Relaxed structures from a DFT study of interstitial H in a stack of monoclinic HfO2(010) between Mo(110) electrodes with 5.6 more O per nm²

They can include metastable forms and reference structures, such as a clean host or a free molecule. Learned potentials proposed many of the starting structures, and made any amorphous part.

A periodic cell (HHf56Mo75O124), relaxed in r2SCAN:
256
Lattice="10.59 0 0 -1.6816 10.0883 0 -0.1836 -0.7258 30.254" pbc="T T T"
Mo 4.962 2.48 0.043
Mo 7.85 5.64 0.004
Mo 7.549 0.489 0.101
Mo 7.62 3.084 0.084
Mo -0.222 3.836 0.117
Mo -0.075 6.456 0.062
Mo 8.099 8.351 0.072
Mo 0.172 9.116 0.111
Mo 6.16 1.385 2.138
Mo 3.736 3.436 2.131
Mo 3.978 6.122 2.116
Mo 4.21 8.787 2.108
Mo 6.97 9.493 2.148
Mo 0.756 0.046 2.161
Mo 3.462 0.719 2.159
Mo 8.942 2.094 2.233
Mo 1.008 2.715 2.167
Mo 6.431 4.106 2.234
Mo 9.118 4.776 2.237
Mo 1.28 5.447 2.212
Mo 6.647 6.782 2.207
Mo -1.196 7.419 2.218
Mo 1.51 8.101 2.199
Mo 7.398 0.41 4.375
Mo 10.098 1.072 4.389
Mo 2.238 1.752 4.374
Mo 4.931 2.419 4.363
Mo 7.648 3.1 4.378
Mo -0.214 3.771 4.423
Mo 2.501 4.46 4.376
Mo 5.178 5.109 4.394
Mo 7.912 5.781 4.424
Mo 0.036 6.449 4.429
Mo 2.758 7.141 4.393
Mo 5.461 7.799 4.383
Mo 8.18 8.475 4.421
Mo 0.29 9.136 4.411
Mo 3.011 9.812 4.359
Mo 6.189 1.389 6.509
Mo 1.052 2.772 6.535
Mo 0.757 0.038 6.64
Mo 3.483 0.75 6.584
Mo 8.903 2.067 6.596
Mo 3.718 3.446 6.631
Mo 6.394 4.095 6.553
Mo 9.159 4.775 6.616
Mo 6.664 6.784 6.615
Mo 1.51 8.144 6.619
Mo 4.234 8.818 6.599
Mo 6.946 9.454 6.613
Mo 1.26 5.471 6.66
Mo 3.955 6.136 6.653
Mo -1.211 7.43 6.681
Mo 3.041 9.851 8.636
Mo 10.188 1.296 8.66
Mo 5.019 2.38 8.709
Mo 7.579 2.952 8.675
Mo 7.853 5.632 8.726
Mo 0.231 9.197 8.735
Mo 7.38 0.39 8.824
Mo 2.231 1.739 8.77
Mo 2.412 4.31 8.819
Mo 5.27 5.108 8.823
Mo 5.439 7.798 8.831
Mo -0.203 3.902 8.85
Mo 0.067 6.543 8.924
Mo 2.689 7.249 8.877
Mo 7.989 8.44 8.904
O 9.307 0.095 9.978
O 3.553 5.457 10.059
O 9.424 5.41 10.203
O -0.973 8.127 10.278
O -0.252 2.524 10.54
O 2.402 2.906 10.536
O 2.103 0.257 10.644
O 6.528 5.289 10.61
O 4.067 7.913 10.551
O 6.796 7.878 10.589
O 5.003 2.793 10.691
O 7.758 2.956 10.684
O 1.353 7.129 10.667
O 7.005 0.374 10.952
Hf 8.781 1.414 11.512
Hf 3.655 1.463 11.467
Hf 8.072 6.462 11.49
Hf 2.929 6.462 11.722
Hf 0.969 3.467 11.909
Hf 0.3 8.674 11.885
Hf 6.335 3.656 11.958
Hf 5.47 8.74 11.971
O 2.085 9.703 12.47
O 2.621 4.695 12.623
O 8.891 -0.295 12.697
O 7.979 4.824 12.727
O -1.171 7.372 12.909
O 2.237 2.213 13.018
O -0.41 2.258 13.048
O 4.875 2.286 13.117
O 6.766 7.314 13.123
O 4.125 7.382 13.1
O 7.54 2.306 13.153
O 1.498 7.355 13.19
O 0.072 4.754 13.316
O 5.308 4.811 13.363
O -0.607 9.762 13.465
O 6.285 -0.303 13.582
Hf 3.663 3.688 14.094
Hf 8.953 3.716 14.097
Hf 8.168 8.714 14.082
Hf 2.86 8.776 14.154
Hf 0.921 1.433 14.472
Hf 0.152 6.437 14.512
Hf 6.249 1.451 14.572
Hf 5.472 6.475 14.559
O 4.403 0.412 15.219
O 9.84 0.365 15.221
O 3.709 5.408 15.223
O 9.019 5.416 15.229
O 2.396 2.741 15.561
O 7.697 2.833 15.621
O 6.897 7.873 15.615
O -0.243 2.825 15.666
O 5.038 2.842 15.727
O -1.035 7.831 15.669
O 1.591 7.873 15.668
O 4.236 7.851 15.7
O 1.076 5.409 16.013
O 6.371 5.411 16.046
O 7.137 0.406 16.116
O 1.732 0.41 16.231
Hf 8.904 1.432 16.7
Hf 2.836 6.453 16.708
Hf 8.1 6.467 16.707
Hf 3.675 1.469 16.776
H 1.173 0.674 16.988
Hf 1.048 3.688 17.13
Hf 6.361 3.689 17.164
Hf 0.256 8.551 17.195
Hf 5.521 8.729 17.154
O 3.634 -0.336 17.812
O 8.945 -0.31 17.807
O 2.813 4.697 17.787
O 8.105 4.733 17.816
O -0.36 2.268 18.169
O 4.933 2.285 18.22
O -1.186 7.312 18.197
O 4.094 7.333 18.203
O 2.269 2.275 18.254
O 7.577 2.295 18.279
O 1.46 7.276 18.304
O 6.75 7.333 18.27
O 1.003 -0.319 18.61
O 0.166 4.713 18.644
O 6.303 -0.329 18.678
O 5.45 4.734 18.658
Hf 3.71 3.7 19.329
Hf 9.008 3.672 19.303
Hf 2.879 8.726 19.322
Hf 8.165 8.726 19.303
Hf 5.455 6.478 19.748
Hf 1.002 1.41 19.763
Hf 6.309 1.416 19.763
Hf 0.165 6.428 19.79
O 4.562 0.367 20.419
O 9.86 0.366 20.404
O 3.702 5.429 20.4
O 9.008 5.409 20.403
O 2.434 2.797 20.783
O 7.732 2.81 20.776
O 1.592 7.853 20.791
O 6.883 7.869 20.776
O -0.21 2.805 20.852
O 5.078 2.812 20.86
O -1.055 7.85 20.858
O 4.236 7.851 20.889
O 1.915 0.361 21.241
O 7.214 0.37 21.248
O 6.357 5.426 21.232
O 1.077 5.398 21.253
Hf 3.654 1.413 21.913
Hf 8.949 1.428 21.911
Hf 2.81 6.476 21.933
Hf 8.093 6.481 21.901
Hf 6.362 3.687 22.327
Hf 0.235 8.713 22.348
Hf 1.076 3.649 22.35
Hf 5.514 8.724 22.358
O 3.646 -0.311 23.037
O 8.946 -0.304 23.017
O 2.817 4.719 22.992
O 8.103 4.737 22.966
O -0.344 2.273 23.371
O 4.934 2.283 23.365
O 7.585 2.291 23.412
O -1.203 7.348 23.375
O 1.442 7.325 23.426
O 4.079 7.345 23.425
O 6.733 7.33 23.429
O 2.296 2.275 23.47
O 6.269 -0.304 23.817
O 0.171 4.726 23.806
O 5.455 4.726 23.822
O 1.038 -0.311 23.851
Hf 3.712 3.674 24.488
Hf 9.012 3.696 24.461
Hf 8.198 8.749 24.481
Hf 2.882 8.761 24.544
Hf 6.281 1.447 24.914
Hf 0.176 6.438 24.916
Hf 5.467 6.448 24.942
Hf 1.044 1.393 25.003
O 3.742 5.363 25.625
O 9.018 5.427 25.568
O 9.964 0.317 25.686
O 4.618 0.362 25.726
O 7.688 2.872 25.881
O 1.605 7.801 25.913
O 6.939 7.867 25.906
O -0.26 2.81 25.982
O 5.086 2.824 26.005
O 2.388 2.874 25.982
O -1.01 7.857 26.075
O 4.261 7.777 26.17
O 7.307 0.33 26.251
O 1.041 5.403 26.428
O 6.409 5.471 26.41
O 2.096 0.36 26.47
Hf 8.881 1.515 27.036
Hf 2.794 6.36 27.127
Hf 8.171 6.507 27.13
Hf 3.684 1.671 27.155
Hf 0.311 8.649 27.447
Hf 5.689 8.757 27.379
Hf 6.42 3.742 27.522
Hf 0.864 3.619 27.597
O 8.086 4.831 28.222
O 7.385 2.178 28.31
O 8.705 -0.095 28.379
O 1.989 7.797 28.431
O -0.469 2.234 28.489
O 2.162 2.344 28.506
O 4.717 3.06 28.494
O 2.142 4.942 28.536
O 6.806 7.381 28.478
O -0.874 7.199 28.62
O 3.939 0.473 28.825
O 4.215 6.063 28.819
O 1.086 -0.272 28.92
O 4.49 8.793 29.023
Mo 9.914 0.377 30.072
Mo 2.104 1.008 30.206
Mo 2.177 3.661 30.235
Mo 5.009 4.456 30.163
Mo 2.472 6.345 30.168
Mo 5.38 7.069 30.175
Mo 2.652 8.993 30.181

A periodic cell (HHf56Mo75O124), relaxed in r2SCAN:
256
Lattice="10.59 0 0 -1.6816 10.0883 0 -0.1836 -0.7258 30.254" pbc="T T T"
Mo 4.961 2.481 0.043
Mo 7.852 5.644 0.006
Mo 7.547 0.491 0.104
Mo 7.62 3.086 0.084
Mo -0.225 3.839 0.117
Mo -0.074 6.46 0.063
Mo 8.097 8.356 0.077
Mo 0.17 9.12 0.111
Mo 6.161 1.385 2.139
Mo 3.738 3.437 2.132
Mo 3.979 6.122 2.118
Mo 4.212 8.787 2.109
Mo 0.757 0.046 2.164
Mo 3.463 0.72 2.159
Mo 8.943 2.094 2.234
Mo 1.009 2.715 2.167
Mo 6.432 4.105 2.235
Mo 9.12 4.776 2.238
Mo 1.281 5.447 2.212
Mo 6.648 6.781 2.208
Mo -1.194 7.419 2.22
Mo 1.512 8.102 2.199
Mo 6.971 9.493 2.15
Mo 7.401 0.408 4.377
Mo 10.101 1.069 4.389
Mo 2.241 1.75 4.375
Mo 4.934 2.417 4.364
Mo 7.651 3.097 4.38
Mo -0.21 3.768 4.425
Mo 2.504 4.457 4.377
Mo 5.181 5.106 4.396
Mo 7.915 5.778 4.425
Mo 0.039 6.447 4.43
Mo 2.762 7.139 4.394
Mo 5.465 7.796 4.383
Mo 8.183 8.472 4.423
Mo 0.293 9.134 4.411
Mo 3.014 9.81 4.359
Mo 6.194 1.384 6.51
Mo 1.055 2.767 6.535
Mo 0.763 0.034 6.641
Mo 3.489 0.746 6.583
Mo 8.908 2.062 6.6
Mo 3.722 3.441 6.633
Mo 6.397 4.089 6.554
Mo 9.164 4.77 6.618
Mo 6.668 6.778 6.614
Mo 1.515 8.138 6.619
Mo 4.24 8.813 6.6
Mo 6.951 9.449 6.615
Mo 1.265 5.464 6.662
Mo 3.959 6.131 6.653
Mo -1.206 7.425 6.68
Mo 3.048 9.844 8.637
Mo 10.195 1.289 8.665
Mo 5.023 2.372 8.71
Mo 7.584 2.945 8.678
Mo 7.857 5.626 8.724
Mo 0.24 9.19 8.73
Mo 7.387 0.383 8.827
Mo 2.239 1.732 8.774
Mo 2.415 4.299 8.817
Mo 5.276 5.099 8.823
Mo 5.447 7.787 8.831
Mo -0.197 3.893 8.854
Mo 0.072 6.537 8.926
Mo 2.694 7.242 8.877
Mo 7.996 8.433 8.902
O 9.318 0.087 9.981
O 3.557 5.44 10.06
O 9.425 5.403 10.201
O -0.952 8.124 10.256
O -0.245 2.519 10.546
O 4.071 7.898 10.547
O 2.124 0.245 10.636
O 2.4 2.89 10.55
O 6.529 5.27 10.611
O 6.808 7.862 10.587
O 5.005 2.784 10.691
O 7.764 2.939 10.685
O 1.365 7.11 10.66
O 7.012 0.362 10.946
Hf 8.798 1.406 11.523
Hf 3.66 1.457 11.475
Hf 8.071 6.433 11.495
Hf 2.932 6.437 11.723
Hf 0.302 8.663 11.881
Hf 0.978 3.409 11.952
Hf 6.34 3.636 11.963
Hf 5.477 8.728 11.962
O 2.084 9.699 12.481
O 2.616 4.676 12.637
O 7.979 4.804 12.735
O 7.204 9.779 12.695
O -1.165 7.344 12.888
O -0.405 2.227 13.064
O 2.257 2.181 13.06
O 4.89 2.274 13.117
O 6.774 7.299 13.123
O 4.131 7.369 13.096
O 7.549 2.289 13.153
O 1.503 7.343 13.18
O 0.067 4.73 13.305
O 5.307 4.802 13.358
O -0.636 9.745 13.419
O 6.3 -0.313 13.569
Hf 3.674 3.674 14.103
Hf 8.965 3.683 14.094
Hf 8.177 8.702 14.062
Hf 2.883 8.772 14.138
Hf 0.16 6.401 14.487
Hf 0.971 1.355 14.568
Hf 6.257 1.438 14.58
Hf 5.481 6.463 14.558
O 9.853 0.331 15.246
O 4.48 0.389 15.242
O 3.722 5.399 15.227
O 9.031 5.391 15.235
O 2.396 2.77 15.589
O 7.696 2.827 15.623
O -1.013 7.807 15.619
O 1.627 7.85 15.645
O 6.917 7.865 15.622
O -0.243 2.801 15.68
O 5.035 2.835 15.718
O 4.258 7.84 15.702
O 1.085 5.4 16.007
O 6.383 5.411 16.046
O 1.852 0.347 16.13
O 7.172 0.392 16.109
Hf 8.908 1.437 16.697
Hf 2.849 6.44 16.711
Hf 8.122 6.471 16.696
Hf 3.625 1.432 16.751
Hf 1.05 3.679 17.129
Hf 0.314 8.596 17.06
Hf 5.533 8.723 17.15
Hf 6.347 3.683 17.153
O 3.633 -0.333 17.835
O 8.962 -0.301 17.83
H 0.662 0.343 17.77
O 2.809 4.704 17.797
O 8.096 4.748 17.818
O -0.365 2.276 18.198
O 4.919 2.282 18.215
O 4.101 7.332 18.205
O -1.18 7.412 18.174
O 2.262 2.299 18.299
O 7.572 2.305 18.27
O 1.464 7.295 18.28
O 6.752 7.335 18.284
O 0.959 -0.192 18.526
O 0.155 4.731 18.634
O 6.309 -0.328 18.669
O 5.444 4.735 18.652
Hf 3.715 3.696 19.319
Hf 8.99 3.699 19.296
Hf 2.885 8.725 19.318
Hf 8.12 8.709 19.335
Hf 6.303 1.42 19.75
Hf 5.444 6.472 19.75
Hf 1.001 1.536 19.84
Hf 0.169 6.457 19.757
O 4.573 0.368 20.427
O 9.889 0.384 20.422
O 3.701 5.43 20.407
O 8.999 5.449 20.381
O 2.431 2.834 20.816
O 7.729 2.82 20.771
O -1.054 7.892 20.827
O 1.59 7.868 20.782
O 6.872 7.877 20.783
O 5.076 2.816 20.861
O -0.22 2.857 20.875
O 4.235 7.854 20.891
O 1.93 0.369 21.195
O 7.221 0.374 21.237
O 1.065 5.426 21.247
O 6.359 5.432 21.232
Hf 3.662 1.422 21.914
Hf 8.939 1.437 21.916
Hf 2.804 6.491 21.928
Hf 8.093 6.484 21.904
Hf 6.358 3.693 22.327
Hf 0.232 8.729 22.341
Hf 1.073 3.694 22.379
Hf 5.503 8.735 22.365
O 3.633 -0.294 23.037
O 8.93 -0.29 23.026
O 2.806 4.747 23.009
O 8.107 4.745 22.959
O -0.349 2.293 23.374
O 4.931 2.295 23.366
O 7.579 2.303 23.413
O 1.434 7.345 23.423
O 6.729 7.34 23.426
O -1.204 7.366 23.359
O 4.073 7.359 23.425
O 2.293 2.292 23.47
O 1.027 -0.289 23.83
O 6.256 -0.285 23.809
O 5.454 4.737 23.818
O 0.161 4.75 23.818
Hf 3.711 3.684 24.495
Hf 9.006 3.708 24.47
Hf 2.877 8.772 24.546
Hf 8.195 8.761 24.481
Hf 6.277 1.457 24.92
Hf 0.173 6.461 24.926
Hf 5.465 6.457 24.945
Hf 1.042 1.407 25.003
O 3.742 5.373 25.627
O 9.011 5.446 25.565
O 9.962 0.329 25.682
O 4.615 0.373 25.726
O 7.684 2.882 25.882
O 1.604 7.813 25.914
O 6.936 7.877 25.904
O -0.263 2.823 25.982
O 5.082 2.835 26.005
O 2.386 2.886 25.981
O -1.012 7.876 26.069
O 7.306 0.337 26.246
O 4.258 7.79 26.166
O 1.037 5.417 26.429
O 6.406 5.48 26.41
O 2.091 0.37 26.465
Hf 8.878 1.523 27.037
Hf 2.792 6.368 27.132
Hf 8.17 6.519 27.135
Hf 3.68 1.68 27.159
Hf 5.687 8.765 27.381
Hf 6.418 3.754 27.528
Hf 0.311 8.661 27.453
Hf 0.859 3.631 27.603
O 8.085 4.84 28.22
O 7.381 2.183 28.307
O 8.706 -0.088 28.374
O 1.989 7.805 28.429
O -0.472 2.242 28.488
O 2.158 2.35 28.504
O 4.715 3.064 28.494
O 2.14 4.949 28.536
O 6.804 7.389 28.477
O -0.87 7.205 28.609
O 3.938 0.475 28.82
O 4.215 6.069 28.817
O 1.082 -0.264 28.92
O 4.489 8.798 29.023
Mo 9.911 0.381 30.074
Mo 2.1 1.013 30.209
Mo 2.178 3.664 30.238
Mo 5.009 4.458 30.164
Mo 2.474 6.348 30.171
Mo 5.38 7.071 30.176
Mo 2.651 8.996 30.181

A periodic cell (HHf56Mo75O124), relaxed in HSE06:
256
Lattice="10.59 0 0 -1.6816 10.0883 0 -0.1836 -0.7258 30.254" pbc="T T T"
Mo 7.862 5.653 0.031
Mo 7.594 0.501 0.114
Mo 4.975 2.497 0.077
Mo 7.639 3.088 0.107
Mo -0.06 6.479 0.097
Mo 8.111 8.326 0.076
Mo 0.191 9.126 0.141
Mo -0.173 3.834 0.151
Mo 3.757 3.441 2.14
Mo 4.003 6.119 2.13
Mo 4.223 8.792 2.121
Mo 6.997 9.497 2.146
Mo 0.779 0.045 2.159
Mo 3.486 0.723 2.178
Mo 6.18 1.389 2.153
Mo 8.965 2.091 2.247
Mo 1.022 2.716 2.191
Mo 9.141 4.777 2.242
Mo 1.303 5.454 2.233
Mo 6.662 6.785 2.228
Mo -1.17 7.415 2.225
Mo 1.53 8.099 2.216
Mo 6.461 4.102 2.253
Mo 7.415 0.411 4.389
Mo 10.106 1.074 4.395
Mo 2.253 1.754 4.386
Mo 4.952 2.422 4.367
Mo 7.667 3.109 4.378
Mo -0.196 3.765 4.428
Mo 2.515 4.466 4.382
Mo 5.192 5.102 4.399
Mo 7.933 5.779 4.426
Mo 0.049 6.446 4.43
Mo 2.782 7.152 4.402
Mo 5.485 7.798 4.38
Mo 8.204 8.48 4.427
Mo 0.306 9.136 4.415
Mo 3.03 9.812 4.355
Mo 6.21 1.388 6.496
Mo 1.07 2.767 6.532
Mo 0.78 0.043 6.648
Mo 3.511 0.754 6.58
Mo 8.924 2.075 6.601
Mo 3.735 3.439 6.638
Mo 6.407 4.094 6.554
Mo 9.174 4.783 6.618
Mo 1.286 5.458 6.638
Mo 3.973 6.13 6.643
Mo 6.675 6.78 6.591
Mo 1.531 8.143 6.614
Mo 4.245 8.829 6.61
Mo 6.961 9.447 6.614
Mo -1.192 7.434 6.661
Mo 3.08 9.842 8.614
Mo 10.188 1.313 8.656
Mo 5.034 2.371 8.704
Mo 7.567 2.942 8.684
Mo 7.864 5.639 8.706
Mo 0.271 9.205 8.698
Mo 7.432 0.42 8.804
Mo 2.255 1.743 8.771
Mo -0.209 3.915 8.829
Mo 2.42 4.314 8.79
Mo 5.271 5.13 8.814
Mo 5.465 7.753 8.834
Mo 0.077 6.575 8.928
Mo 2.693 7.227 8.864
Mo 7.999 8.433 8.872
O 9.305 0.086 9.925
O 3.542 5.471 10.027
O 9.412 5.44 10.149
O -0.891 8.154 10.132
O -0.267 2.541 10.496
O 2.361 2.915 10.518
O 6.511 5.26 10.534
O 4.048 7.933 10.464
O 6.785 7.854 10.525
O 2.158 0.259 10.58
O 1.37 7.102 10.598
O 4.97 2.759 10.667
O 7.729 2.943 10.656
O 7.013 0.365 10.872
Hf 8.79 1.423 11.514
Hf 3.6 1.502 11.538
Hf 8.016 6.415 11.516
Hf 2.896 6.442 11.733
Hf 0.275 8.707 11.9
Hf 5.455 8.755 11.945
Hf 0.941 3.422 11.977
Hf 6.3 3.619 11.968
O 2.038 9.739 12.507
O 2.585 4.691 12.623
O 7.18 9.762 12.606
O 7.905 4.811 12.694
O -1.203 7.376 12.798
O -0.438 2.254 13.013
O 2.235 2.217 13.069
O 4.878 2.293 13.109
O 7.533 2.299 13.113
O 6.734 7.309 13.073
O 1.465 7.373 13.136
O 4.098 7.394 13.059
O 0.026 4.776 13.245
O 5.259 4.822 13.307
O 0.989 -0.317 13.352
O 6.294 -0.305 13.522
Hf 8.164 8.705 14.023
Hf 3.663 3.68 14.125
Hf 8.948 3.697 14.096
Hf 2.87 8.778 14.171
Hf 0.165 6.411 14.532
Hf 6.311 1.422 14.613
Hf 5.463 6.463 14.563
Hf 0.922 1.338 14.7
O 9.754 0.355 15.091
O 3.72 5.403 15.222
O 8.993 5.458 15.163
O 4.636 0.366 15.292
O 2.392 2.758 15.606
O 7.702 2.816 15.615
O -0.323 3.007 15.562
O -1.027 7.839 15.606
O 1.631 7.793 15.631
O 6.903 7.853 15.58
O 5.037 2.832 15.695
O 4.259 7.834 15.687
O 2.138 0.173 15.847
O 1.076 5.365 15.992
O 6.377 5.399 16.016
O 7.246 0.393 16.098
H 0.507 1.351 16.636
Hf 3.645 1.411 16.725
Hf 9.053 1.428 16.709
Hf 2.81 6.429 16.725
Hf 8.109 6.479 16.684
Hf 1.017 3.599 17.119
Hf 6.367 3.671 17.148
Hf 0.262 8.696 17.124
Hf 5.546 8.746 17.139
O 3.644 -0.316 17.847
O 8.989 -0.316 17.8
O 2.766 4.685 17.805
O 8.081 4.754 17.806
O 4.932 2.285 18.209
O -1.196 7.343 18.165
O 4.09 7.333 18.206
O 2.277 2.262 18.276
O 7.575 2.311 18.281
O -0.416 2.365 18.292
O 1.454 7.325 18.277
O 6.746 7.346 18.264
O 1.018 -0.315 18.631
O 0.144 4.744 18.627
O 5.433 4.733 18.64
O 6.311 -0.331 18.671
Hf 3.703 3.686 19.301
Hf 8.976 3.72 19.309
Hf 2.881 8.721 19.313
Hf 8.188 8.724 19.295
Hf 0.992 1.412 19.744
Hf 6.305 1.42 19.739
Hf 0.168 6.447 19.738
Hf 5.451 6.47 19.731
O 4.576 0.36 20.435
O 9.865 0.364 20.418
O 3.712 5.42 20.41
O 9.014 5.446 20.417
O 2.432 2.8 20.8
O 7.723 2.813 20.797
O 1.598 7.854 20.8
O 6.886 7.863 20.787
O -0.221 2.806 20.902
O 5.078 2.802 20.871
O 4.243 7.838 20.902
O -1.048 7.856 20.874
O 6.369 5.425 21.235
O 1.92 0.374 21.26
O 7.223 0.377 21.255
O 1.08 5.412 21.25
Hf 3.654 1.414 21.9
Hf 8.953 1.432 21.904
Hf 2.806 6.467 21.918
Hf 8.094 6.488 21.901
Hf 1.073 3.661 22.341
Hf 6.363 3.689 22.32
Hf 0.237 8.72 22.341
Hf 5.516 8.732 22.347
O 8.94 -0.296 23.038
O 2.805 4.731 23.016
O 8.093 4.746 22.991
O 3.639 -0.301 23.058
O -0.349 2.275 23.416
O 4.928 2.291 23.388
O 7.58 2.304 23.438
O -1.209 7.359 23.407
O 4.071 7.353 23.449
O 2.289 2.292 23.497
O 1.437 7.341 23.453
O 6.724 7.347 23.455
O 6.263 -0.306 23.841
O 0.159 4.728 23.828
O 5.441 4.729 23.837
O 1.031 -0.313 23.879
Hf 3.705 3.679 24.488
Hf 9.003 3.698 24.468
Hf 2.872 8.767 24.539
Hf 8.188 8.761 24.486
Hf 6.275 1.446 24.92
Hf 0.168 6.435 24.922
Hf 5.455 6.45 24.939
Hf 1.032 1.398 25.002
O 9.019 5.425 25.602
O 9.964 0.318 25.72
O 3.741 5.357 25.656
O 4.621 0.361 25.762
O 7.686 2.866 25.915
O 6.937 7.87 25.937
O -0.265 2.808 26.03
O 5.082 2.818 26.038
O 2.386 2.862 26.02
O 1.61 7.795 25.95
O -1.012 7.841 26.135
O 4.263 7.762 26.214
O 7.301 0.344 26.296
O 6.41 5.476 26.432
O 2.103 0.353 26.507
O 1.038 5.408 26.466
Hf 8.883 1.514 27.066
Hf 2.794 6.358 27.141
Hf 8.148 6.499 27.137
Hf 3.684 1.667 27.172
Hf 5.684 8.76 27.395
Hf 6.417 3.741 27.533
Hf 0.317 8.646 27.457
Hf 0.877 3.615 27.611
O 8.059 4.848 28.268
O 8.69 -0.09 28.427
O 7.415 2.215 28.357
O -0.442 2.196 28.543
O 4.735 3.052 28.539
O 6.802 7.392 28.516
O 2.002 7.789 28.484
O 2.172 2.351 28.55
O 2.167 4.934 28.562
O -0.879 7.217 28.726
O 3.92 0.492 28.903
O 4.225 6.053 28.886
O 1.131 -0.276 28.963
O 4.515 8.788 29.08
Mo 9.933 0.402 30.079
Mo 2.155 1.011 30.213
Mo 2.165 3.665 30.243
Mo 5.019 4.484 30.197
Mo 2.479 6.354 30.172
Mo 5.409 7.073 30.196
Mo 2.674 8.998 30.214
